Relaxed structures: R-3m Pt2Te3(0001) on Ia-3 Dy2O3(110)

11 cells of Pt2Te3(0001) on 2 of Dy2O3(110), with [41-50] along [001]; the film is strained by +4.8% and −1.7% in the plane and −1.5% along its normal. The learned potential PET-MAD placed the film on the substrate, for up to three pairs of terminations. DFT then relaxed up to 6 Å on each side of the interface, with the rest of the substrate held and the rest of the film rigid, and the same atoms of each slab alone.

The interface (80 Dy, 120 O, 44 Pt and 66 Te atoms), relaxed in r2SCAN+rVV10:
310
Lattice="6.1025 8.6302 0 -12.205 8.6302 0 0 0 48" pbc="T T F"
O 0.855 4.252 6.798
O -2.197 12.883 6.798
O -8.381 10.965 6.859
O 0.773 10.965 6.859
O -2.51 5.915 7.016
Dy -7.895 8.844 6.984
Dy 1.259 8.844 6.984
O -5.561 14.545 7.016
O -6.71 6.97 7.056
O 2.444 6.97 7.056
Dy 1.538 2.22 7.164
Dy -4.55 6.518 7.194
Dy 4.603 6.518 7.194
Dy -1.514 10.85 7.164
Dy -1.242 4.162 7.342
Dy -4.293 12.792 7.342
O -0.663 1.954 7.367
O -9.94 8.647 7.407
O -0.786 8.647 7.407
O -3.714 10.584 7.367
Dy -7.433 5.336 8.509
Dy 1.72 5.336 8.509
O -3.91 7.819 8.747
O 5.244 7.819 8.747
O -5.121 5.219 8.786
Dy -1.712 7.254 8.822
O -6.963 9.442 8.808
O 2.191 9.442 8.808
O -8.172 13.849 8.786
Dy -4.764 15.884 8.822
Dy -7.804 11.621 8.899
Dy 1.349 11.621 8.899
O -2.562 3.377 9.044
O -0.466 5.39 9.044
O -5.613 12.008 9.044
O -3.517 14.021 9.044
Dy -1.689 1.255 9.149
O 2.08 3.1 9.084
Dy -4.74 9.885 9.149
O -0.971 11.73 9.084
O -7.102 6.427 10.534
O 2.052 6.427 10.534
O -9.888 8.53 10.459
O -0.734 8.53 10.459
Dy -4.781 6.618 10.579
Dy 4.372 6.618 10.579
O -0.462 2.306 10.724
O -3.514 10.936 10.724
Dy -1.512 4.323 10.799
Dy -7.633 8.63 10.811
Dy 1.521 8.63 10.811
Dy -4.564 12.954 10.799
O -2.577 6.33 10.862
O -5.628 14.96 10.862
Dy -10.474 10.652 11.027
Dy -1.32 10.652 11.027
O -8.157 10.84 11.027
O 0.997 10.84 11.027
O -5.364 8.703 11.122
O 3.79 8.703 11.122
Dy -10.483 7.412 12.424
Dy -1.329 7.412 12.424
O -2.576 3.229 12.499
O -5.106 5.572 12.51
O -5.628 11.86 12.499
O -8.157 14.202 12.51
O -0.475 5.247 12.588
O -3.526 13.878 12.588
Dy -1.329 1.357 12.664
O 2.054 3.459 12.741
Dy -7.431 5.672 12.664
Dy 1.722 5.672 12.664
Dy -4.38 9.987 12.664
O -0.997 12.089 12.741
O -8.301 7.831 12.819
O 0.852 7.831 12.819
O -11.353 9.435 12.829
O -2.199 9.435 12.829
Dy -4.774 3.375 12.905
Dy -7.825 12.006 12.905
O -5.25 8.624 14.213
O 3.904 8.624 14.213
Dy -1.722 4.454 14.292
O -2.324 6.708 14.302
Dy -4.774 13.084 14.292
O -5.375 15.338 14.302
O -8.427 10.47 14.444
O 0.727 10.47 14.444
Dy 1.526 2.158 14.533
Dy -4.577 6.473 14.533
Dy 4.577 6.473 14.533
Dy -1.526 10.788 14.533
O -0.727 2.476 14.621
O -3.779 11.106 14.621
O -6.83 6.237 14.764
O 2.324 6.237 14.764
Dy -7.431 8.491 14.774
Dy 1.722 8.491 14.774
O -3.904 4.321 14.853
O -6.955 12.951 14.853
Dy -1.329 0.94 16.161
O 2.199 3.51 16.236
O -0.852 5.114 16.247
Dy -4.38 9.57 16.161
O -0.852 12.14 16.236
O -3.904 13.744 16.247
O -11.208 9.486 16.325
O -2.054 9.486 16.325
Dy -1.722 7.273 16.401
Dy -7.825 11.588 16.401
Dy 1.329 11.588 16.401
Dy -4.774 15.904 16.401
O -8.679 7.698 16.478
O 0.475 7.698 16.478
Dy -7.825 5.533 16.642
Dy 1.329 5.533 16.642
O -4.048 7.374 16.556
O 5.106 7.374 16.556
O -6.577 9.716 16.567
O 2.576 9.716 16.567
O -0.997 2.112 18.039
Dy 1.329 2.297 18.029
O -3.779 4.233 17.95
O -4.048 10.743 18.039
Dy -1.722 10.927 18.029
O -6.83 12.863 17.95
O -6.577 6.612 18.181
O 2.576 6.612 18.181
Dy -1.526 4.315 18.27
Dy -7.628 8.63 18.27
Dy 1.526 8.63 18.27
Dy -4.577 12.945 18.27
O -8.679 10.648 18.358
O 0.475 10.648 18.358
Dy -4.38 6.334 18.511
O -2.054 6.518 18.501
Dy -7.431 14.964 18.511
O -5.106 15.148 18.501
O 0.727 4.397 18.59
O -2.324 13.028 18.59
Dy -4.367 3.112 19.883
Dy -7.421 11.747 19.891
O -8.691 7.525 19.951
O 0.462 7.533 19.96
O -6.571 9.564 20.04
O -11.2 9.868 19.988
O -2.06 9.875 19.987
Dy -1.327 1.363 20.126
Dy -7.413 5.659 20.124
Dy 1.74 5.665 20.123
O 2.586 9.56 20.055
Dy -4.388 10.001 20.128
O -4.044 7.786 20.206
O 5.113 7.781 20.199
O -2.178 3.542 20.314
O -5.231 5.133 20.305
Dy -1.744 7.694 20.344
O -5.238 12.178 20.33
O -8.297 13.764 20.292
Dy -4.793 16.312 20.347
O 0.912 4.263 21.713
Dy -7.812 8.731 21.726
Dy 1.333 8.739 21.744
O -8.438 10.987 21.729
O 0.675 10.985 21.686
O -2.187 12.912 21.71
O -2.318 6.178 21.945
Dy -10.677 10.746 22.04
Dy -1.547 10.764 22.04
O -5.387 14.811 21.955
Dy -4.615 6.51 22.092
Dy 4.535 6.503 22.082
O -6.848 6.766 22.057
O 2.297 6.767 22.081
O -0.736 1.931 22.231
O -3.806 10.557 22.241
Dy -1.321 4.19 22.322
O -9.994 8.605 22.359
O -0.847 8.611 22.364
Dy -4.397 12.828 22.366
Dy 1.766 5.127 23.542
Dy -1.317 13.792 23.545
O -5.178 5.085 23.614
O -6.839 9.427 23.551
O 2.243 9.467 23.607
O -8.192 13.65 23.569
Dy -1.702 7.241 23.73
O -3.782 7.905 23.716
O 5.312 7.926 23.665
Dy -7.819 11.544 23.746
Dy 1.304 11.601 23.687
Dy -4.806 15.912 23.739
O -2.589 3.315 23.854
O -0.358 5.552 23.978
Dy -4.832 9.827 23.98
Dy 4.264 9.845 23.953
O -10.069 11.576 24.017
O -0.96 11.639 23.993
O -5.596 11.917 23.971
O -3.452 14.245 23.968
Te -2.929 10.674 26.645
Te -5.717 13.812 26.61
Te -1.273 3.577 26.665
Te 2.552 4.413 26.719
Te -7.902 5.957 26.73
Te -4.095 6.706 26.66
Te -0.184 7.58 26.709
Te -10.735 9.094 26.689
Te -6.883 9.892 26.722
Te 3.717 8.318 26.777
Te 0.949 11.455 26.828
Pt -1.865 5.927 28.021
Pt -4.629 9.06 28.012
Pt -7.404 12.213 28.018
Pt -3.529 12.983 27.997
Pt 0.91 2.791 28.06
Pt -5.733 5.142 28.112
Pt 2.017 6.707 28.078
Pt -8.521 8.264 28.054
Pt -0.759 9.845 28.077
Pt 3.156 10.634 28.115
Pt -6.287 16.101 28.063
Te -5.197 11.39 29.343
Te -0.737 1.187 29.433
Te -3.497 4.342 29.426
Te 0.338 5.089 29.38
Te -6.302 7.465 29.402
Te -2.452 8.23 29.36
Te -9.063 10.594 29.408
Te -1.349 12.172 29.433
Te -7.974 14.512 29.384
Te -4.097 15.272 29.372
Te 1.439 9.049 29.453
Te -1.357 3.455 32.028
Te 2.526 4.24 32.028
Te -8.015 5.809 32.028
Te -4.131 6.593 32.028
Te -0.248 7.378 32.028
Te 3.635 8.163 32.028
Te -10.789 8.947 32.028
Te -6.905 9.732 32.028
Te -3.022 10.516 32.028
Te 0.862 11.301 32.028
Te -5.796 13.655 32.028
Pt 0.846 2.618 33.192
Pt -5.812 4.972 33.192
Pt -1.928 5.757 33.192
Pt 1.955 6.541 33.192
Pt -8.585 8.11 33.192
Pt -4.702 8.895 33.192
Pt -0.819 9.68 33.192
Pt 3.065 10.464 33.192
Pt -7.476 12.033 33.192
Pt -3.593 12.818 33.192
Pt -6.366 15.956 33.192
Pt -0.829 1.018 34.641
Pt -3.603 4.156 34.641
Pt 0.281 4.941 34.641
Pt -6.377 7.294 34.641
Pt -2.493 8.079 34.641
Pt 1.39 8.863 34.641
Pt -9.151 10.432 34.641
Pt -5.267 11.217 34.641
Pt -1.384 12.002 34.641
Pt -8.041 14.355 34.641
Pt -4.158 15.14 34.641
Te -1.4 3.319 35.807
Te 2.483 4.103 35.807
Te -4.174 6.457 35.807
Te -0.291 7.242 35.807
Te 3.593 8.026 35.807
Te -10.831 8.811 35.807
Te -6.948 9.595 35.807
Te -3.065 10.38 35.807
Te 0.819 11.164 35.807
Te -5.838 13.518 35.807
Te -1.955 14.303 35.807
Te 0.803 2.461 38.479
Te -5.854 4.814 38.479
Te -1.971 5.599 38.479
Te 1.913 6.384 38.479
Te -8.628 7.953 38.479
Te -4.745 8.737 38.479
Te -0.861 9.522 38.479
Te 3.022 10.306 38.479
Te -7.519 11.876 38.479
Te -3.635 12.66 38.479
Te -6.409 15.798 38.479
Pt -0.875 0.851 39.826
Pt -3.649 3.989 39.826
Pt 0.234 4.774 39.826
Pt -6.423 7.127 39.826
Pt -2.54 7.912 39.826
Pt 1.344 8.697 39.826
Pt -9.197 10.266 39.826
Pt -5.314 11.05 39.826
Pt -1.43 11.835 39.826
Pt -8.088 14.188 39.826
Pt -4.204 14.973 39.826
Te -1.445 3.16 41.19
Te 2.438 3.944 41.19
Te -4.219 6.298 41.19
Te -0.336 7.083 41.19
Te 3.547 7.867 41.19
Te -10.877 8.652 41.19
Te -6.993 9.436 41.19
Te -3.11 10.221 41.19
Te 0.774 11.005 41.19
Te -5.884 13.359 41.19
Te -2 14.144 41.19

The strained slab of R-3m Pt2Te3(0001) alone (44 Pt and 66 Te atoms), relaxed in r2SCAN+rVV10:
110
Lattice="6.1025 8.6302 0 -12.205 8.6302 0 0 0 28" pbc="T T F"
Te -1.273 3.615 6.763
Te 2.611 4.4 6.763
Te -7.93 5.969 6.762
Te -4.046 6.754 6.762
Te -0.163 7.538 6.763
Te 3.72 8.323 6.763
Te -10.704 9.107 6.762
Te -6.82 9.892 6.763
Te -2.937 10.677 6.762
Te 0.947 11.461 6.763
Te -5.711 13.815 6.763
Pt 0.932 2.789 8.117
Pt -5.725 5.143 8.116
Pt -1.842 5.928 8.117
Pt 2.042 6.712 8.117
Pt -8.499 8.281 8.116
Pt -4.615 9.066 8.116
Pt -0.732 9.851 8.117
Pt 3.151 10.635 8.117
Pt -7.389 12.204 8.116
Pt -3.506 12.989 8.117
Pt -6.28 16.127 8.116
Te -0.745 1.185 9.459
Te -3.519 4.324 9.459
Te 0.365 5.108 9.459
Te -6.293 7.462 9.458
Te -2.409 8.247 9.459
Te 1.474 9.031 9.459
Te -9.066 10.6 9.459
Te -5.183 11.385 9.459
Te -1.3 12.169 9.459
Te -7.957 14.523 9.459
Te -4.074 15.307 9.459
Te -1.323 3.468 12.111
Te 2.561 4.252 12.111
Te -7.98 5.821 12.111
Te -4.096 6.606 12.111
Te -0.213 7.39 12.111
Te 3.67 8.175 12.111
Te -10.754 8.96 12.111
Te -6.87 9.744 12.111
Te -2.987 10.529 12.111
Te 0.897 11.313 12.111
Te -5.761 13.667 12.111
Pt 0.88 2.631 13.275
Pt -5.777 4.984 13.275
Pt -1.893 5.769 13.275
Pt 1.99 6.554 13.275
Pt -8.551 8.123 13.275
Pt -4.667 8.907 13.275
Pt -0.784 9.692 13.275
Pt 3.1 10.476 13.275
Pt -7.441 12.046 13.275
Pt -3.558 12.83 13.275
Pt -6.332 15.968 13.275
Pt -0.794 1.03 14.725
Pt -3.568 4.168 14.725
Pt 0.315 4.953 14.725
Pt -6.342 7.307 14.725
Pt -2.458 8.091 14.725
Pt 1.425 8.876 14.725
Pt -9.116 10.445 14.725
Pt -5.232 11.229 14.725
Pt -1.349 12.014 14.725
Pt -8.006 14.368 14.725
Pt -4.123 15.152 14.725
Te -1.365 3.331 15.89
Te 2.518 4.116 15.89
Te -8.023 5.685 15.89
Te -4.139 6.469 15.89
Te -0.256 7.254 15.89
Te 3.628 8.039 15.89
Te -10.796 8.823 15.89
Te -6.913 9.608 15.89
Te -3.03 10.392 15.89
Te 0.854 11.177 15.89
Te -5.804 13.53 15.89
Te 0.838 2.473 18.562
Te -5.819 4.827 18.562
Te -1.936 5.611 18.562
Te 1.947 6.396 18.562
Te -8.593 7.965 18.562
Te -4.71 8.75 18.562
Te -0.826 9.534 18.562
Te 3.057 10.319 18.562
Te -7.484 11.888 18.562
Te -3.6 12.672 18.562
Te -6.374 15.811 18.562
Pt -0.841 0.863 19.909
Pt -3.615 4.002 19.909
Pt 0.269 4.786 19.909
Pt -6.388 7.14 19.909
Pt -2.505 7.924 19.909
Pt 1.378 8.709 19.909
Pt -9.162 10.278 19.909
Pt -5.279 11.063 19.909
Pt -1.395 11.847 19.909
Pt -8.053 14.201 19.909
Pt -4.169 14.985 19.909
Te -1.411 3.172 21.273
Te 2.473 3.957 21.273
Te -4.184 6.31 21.273
Te -0.301 7.095 21.273
Te 3.582 7.88 21.273
Te -10.842 8.664 21.273
Te -6.958 9.449 21.273
Te -3.075 10.233 21.273
Te 0.809 11.018 21.273
Te -5.849 13.371 21.273
Te -1.965 14.156 21.273

The interface (80 Dy, 120 O, 44 Pt and 66 Te atoms), relaxed in r2SCAN+rVV10:
310
Lattice="6.1025 8.6302 0 -12.205 8.6302 0 0 0 48" pbc="T T F"
O -5.233 5.131 6.949
Dy 1.732 5.115 6.909
O -3.74 7.994 6.877
O 5.414 7.994 6.877
O -7.06 9.449 6.866
O 2.094 9.449 6.866
Dy -1.32 13.746 6.909
O -8.284 13.761 6.949
O -0.434 5.513 7.074
Dy -1.75 7.255 7.128
Dy -7.833 11.553 7.111
Dy 1.32 11.553 7.111
O -3.485 14.143 7.074
Dy -4.801 15.885 7.128
O 2.042 3.065 7.198
O -1.009 11.695 7.198
O -2.672 3.267 7.262
Dy -4.907 9.812 7.288
Dy 4.247 9.812 7.288
O -5.723 11.897 7.262
Dy -4.766 6.594 8.492
Dy 4.388 6.594 8.492
O -9.911 8.537 8.496
O -0.758 8.537 8.496
O -7.12 6.392 8.622
O 2.034 6.392 8.622
Dy -1.495 4.277 8.746
Dy -4.546 12.907 8.746
O -0.49 2.267 8.781
Dy -7.655 8.612 8.812
Dy 1.499 8.612 8.812
O -3.541 10.897 8.781
O -2.559 6.322 8.9
O -5.611 14.952 8.9
O -5.421 8.723 9.148
O 3.733 8.723 9.148
Dy -10.522 10.642 9.099
Dy -1.368 10.642 9.099
O -8.19 10.804 9.138
O 0.964 10.804 9.138
O -5.09 5.603 10.538
Dy -1.329 7.393 10.513
O -8.141 14.234 10.538
Dy -4.38 16.023 10.513
O -2.567 3.245 10.562
O -0.474 5.253 10.645
O -5.618 11.875 10.562
O -3.526 13.883 10.645
Dy -1.348 1.363 10.724
Dy -7.429 5.671 10.74
Dy 1.725 5.671 10.74
Dy -4.399 9.993 10.724
O 2.048 3.466 10.81
O -1.004 12.096 10.81
O -8.321 7.826 10.883
O 0.833 7.826 10.883
O -11.358 9.418 10.9
O -2.204 9.418 10.9
Dy -4.761 3.39 10.962
Dy -7.813 12.021 10.962
O -5.25 8.624 12.275
O 3.904 8.624 12.275
Dy -1.722 4.454 12.354
O -2.324 6.708 12.364
Dy -4.774 13.084 12.354
O -5.375 15.338 12.364
O -8.427 10.47 12.507
O 0.727 10.47 12.507
Dy 1.526 2.158 12.595
Dy -4.577 6.473 12.595
Dy 4.577 6.473 12.595
Dy -1.526 10.788 12.595
O -0.727 2.476 12.683
O -3.779 11.106 12.683
O -6.83 6.237 12.826
O 2.324 6.237 12.826
Dy -7.431 8.491 12.836
Dy 1.722 8.491 12.836
O -3.904 4.321 12.915
O -6.955 12.951 12.915
Dy -1.329 0.94 14.223
Dy -4.38 9.57 14.223
O 2.199 3.51 14.298
O -0.852 5.114 14.309
O -0.852 12.14 14.298
O -3.904 13.744 14.309
O -11.208 9.486 14.387
O -2.054 9.486 14.387
Dy -1.722 7.273 14.463
O -8.679 7.698 14.54
O 0.475 7.698 14.54
Dy -7.825 11.588 14.463
Dy 1.329 11.588 14.463
Dy -4.774 15.904 14.463
O -4.048 7.374 14.618
O 5.106 7.374 14.618
O -6.577 9.716 14.628
O 2.576 9.716 14.628
Dy -7.825 5.533 14.704
Dy 1.329 5.533 14.704
O -3.779 4.233 16.012
O -6.83 12.863 16.012
O -0.997 2.112 16.101
Dy 1.329 2.297 16.091
O -4.048 10.743 16.101
Dy -1.722 10.927 16.091
O -6.577 6.612 16.244
O 2.576 6.612 16.244
Dy -1.526 4.315 16.332
Dy -7.628 8.63 16.332
Dy 1.526 8.63 16.332
Dy -4.577 12.945 16.332
O -8.679 10.648 16.42
O 0.475 10.648 16.42
Dy -4.38 6.334 16.573
O -2.054 6.518 16.563
Dy -7.431 14.964 16.573
O -5.106 15.148 16.563
O 0.727 4.397 16.652
O -2.324 13.028 16.652
Dy -4.38 3.097 17.96
O -8.679 7.545 18.035
O 0.475 7.545 18.035
O -11.208 9.887 18.046
O -2.054 9.887 18.046
Dy -7.432 11.727 17.96
O -6.577 9.563 18.124
O 2.576 9.563 18.124
Dy -1.329 1.357 18.2
Dy -7.431 5.672 18.2
Dy 1.722 5.672 18.2
Dy -4.38 9.987 18.2
O -4.048 7.774 18.277
O 5.106 7.774 18.277
O -2.199 3.516 18.355
O -5.25 5.12 18.365
Dy -10.876 7.691 18.441
Dy -1.722 7.691 18.441
O -5.25 12.146 18.355
O -8.301 13.75 18.365
O 0.835 4.308 19.741
O -2.217 12.946 19.739
Dy -7.834 8.777 19.822
Dy 1.323 8.778 19.815
O -8.429 11.024 19.832
O 0.732 11.023 19.83
O -2.328 6.154 20
Dy -1.525 10.782 20.04
O -5.376 14.792 20.005
Dy -4.576 6.485 20.052
Dy 4.579 6.492 20.055
O -6.826 6.805 20.135
O 2.318 6.802 20.14
Dy -10.682 10.773 20.057
O -0.728 1.916 20.323
Dy -1.317 4.163 20.289
O -3.781 10.55 20.317
Dy -4.373 12.804 20.281
O -10.014 8.623 20.394
O -0.871 8.625 20.4
Dy -7.403 5.287 21.684
Dy 1.743 5.279 21.692
O 2.268 9.475 21.731
O -5.115 5.191 21.821
O -3.936 7.832 21.817
O 5.232 7.82 21.814
O -6.938 9.473 21.773
O -8.171 13.813 21.8
Dy -7.805 11.634 21.935
Dy 1.371 11.625 21.936
Dy -1.759 7.25 22.013
O -0.951 11.698 22.029
Dy -4.797 15.909 22.031
O 2.067 3.057 22.066
O -2.515 3.397 22.081
O -0.483 5.388 22.122
O -5.579 12.025 22.062
O -3.524 14.022 22.11
Dy -1.649 1.236 22.323
Dy -4.722 9.879 22.308
O -7.114 6.545 23.432
O -0.718 8.578 23.401
O -9.917 8.691 23.419
O 2.076 6.483 23.461
Dy -4.838 6.698 23.496
Dy 4.344 6.65 23.5
Dy 1.564 8.622 23.608
Dy -1.482 4.349 23.694
Dy -7.618 8.67 23.668
O -3.394 11.041 23.694
Dy -4.515 12.982 23.662
O -0.377 2.417 23.756
O -2.752 6.098 23.839
Dy -1.228 10.577 23.814
O -5.759 14.725 23.79
Dy -10.411 10.671 23.923
O 0.964 10.816 23.947
O -8.197 10.93 23.979
O -5.458 8.736 24.105
O 3.74 8.674 24.084
Te -0.35 0.401 26.516
Te -3.107 3.532 26.6
Te 0.832 4.382 26.552
Te -1.961 7.529 26.598
Te -4.745 10.628 26.609
Te -7.537 13.752 26.619
Te -3.637 14.509 26.644
Te -5.823 6.663 26.679
Te 1.869 8.276 26.732
Te -8.571 9.793 26.665
Te -0.888 11.424 26.794
Pt 1.356 2.021 27.894
Pt -1.408 5.168 27.92
Pt -5.855 15.374 27.945
Pt -5.265 4.388 28.033
Pt 2.477 5.955 27.984
Pt -8.053 7.498 28.004
Pt -4.167 8.305 27.987
Pt 3.599 9.876 27.96
Pt -6.946 11.438 27.986
Pt -0.312 9.084 28.07
Pt -3.096 12.226 28.057
Te -0.819 2.85 29.255
Te -3.568 5.991 29.306
Te 0.249 6.752 29.336
Te 4.174 7.558 29.31
Te -10.288 8.357 29.261
Te -6.38 9.124 29.332
Te -9.185 12.263 29.318
Te -5.304 13.05 29.341
Te -2.541 9.901 29.387
Te 1.424 10.682 29.395
Te -1.375 13.82 29.401
Te -0.239 0.575 31.961
Te -3.013 3.713 31.961
Te 0.871 4.497 31.961
Te -5.786 6.851 31.961
Te -1.903 7.636 31.961
Te 1.98 8.42 31.961
Te -8.56 9.989 31.961
Te -4.677 10.774 31.961
Te -0.793 11.559 31.961
Te -7.451 13.912 31.961
Te -3.567 14.697 31.961
Pt 1.442 2.196 33.124
Pt -5.216 4.55 33.124
Pt -1.332 5.334 33.124
Pt 2.551 6.119 33.124
Pt -7.989 7.688 33.124
Pt -4.106 8.473 33.124
Pt -0.223 9.257 33.124
Pt 3.661 10.042 33.124
Pt -6.88 11.611 33.124
Pt -2.997 12.395 33.124
Pt -5.77 15.534 33.124
Pt -0.767 3.012 34.574
Pt -7.424 5.366 34.574
Pt -3.541 6.151 34.574
Pt 0.342 6.935 34.574
Pt 4.226 7.72 34.574
Pt -10.198 8.504 34.574
Pt -6.315 9.289 34.574
Pt -2.431 10.073 34.574
Pt 1.452 10.858 34.574
Pt -9.089 12.427 34.574
Pt -5.205 13.212 34.574
Te -0.196 0.711 35.74
Te -2.97 3.849 35.74
Te 0.914 4.634 35.74
Te -5.744 6.988 35.74
Te -1.86 7.772 35.74
Te 2.023 8.557 35.74
Te -8.517 10.126 35.74
Te -4.634 10.911 35.74
Te -0.751 11.695 35.74
Te -7.408 14.049 35.74
Te -3.524 14.833 35.74
Te 1.484 2.354 38.412
Te -5.173 4.707 38.412
Te -1.29 5.492 38.412
Te 2.594 6.277 38.412
Te -7.947 7.846 38.412
Te -4.063 8.63 38.412
Te -0.18 9.415 38.412
Te 3.703 10.199 38.412
Te -6.837 11.768 38.412
Te -2.954 12.553 38.412
Te -5.728 15.691 38.412
Pt -0.721 3.179 39.759
Pt -7.378 5.533 39.759
Pt -3.494 6.317 39.759
Pt 0.389 7.102 39.759
Pt 4.272 7.886 39.759
Pt -10.152 8.671 39.759
Pt -6.268 9.456 39.759
Pt -2.385 10.24 39.759
Pt 1.498 11.025 39.759
Pt -9.042 12.594 39.759
Pt -5.159 13.378 39.759
Te -0.151 0.87 41.123
Te -2.925 4.008 41.123
Te 0.959 4.793 41.123
Te -5.698 7.147 41.123
Te -1.815 7.931 41.123
Te 2.068 8.716 41.123
Te -8.472 10.285 41.123
Te -4.589 11.069 41.123
Te -0.706 11.854 41.123
Te -7.363 14.208 41.123
Te -3.479 14.992 41.123
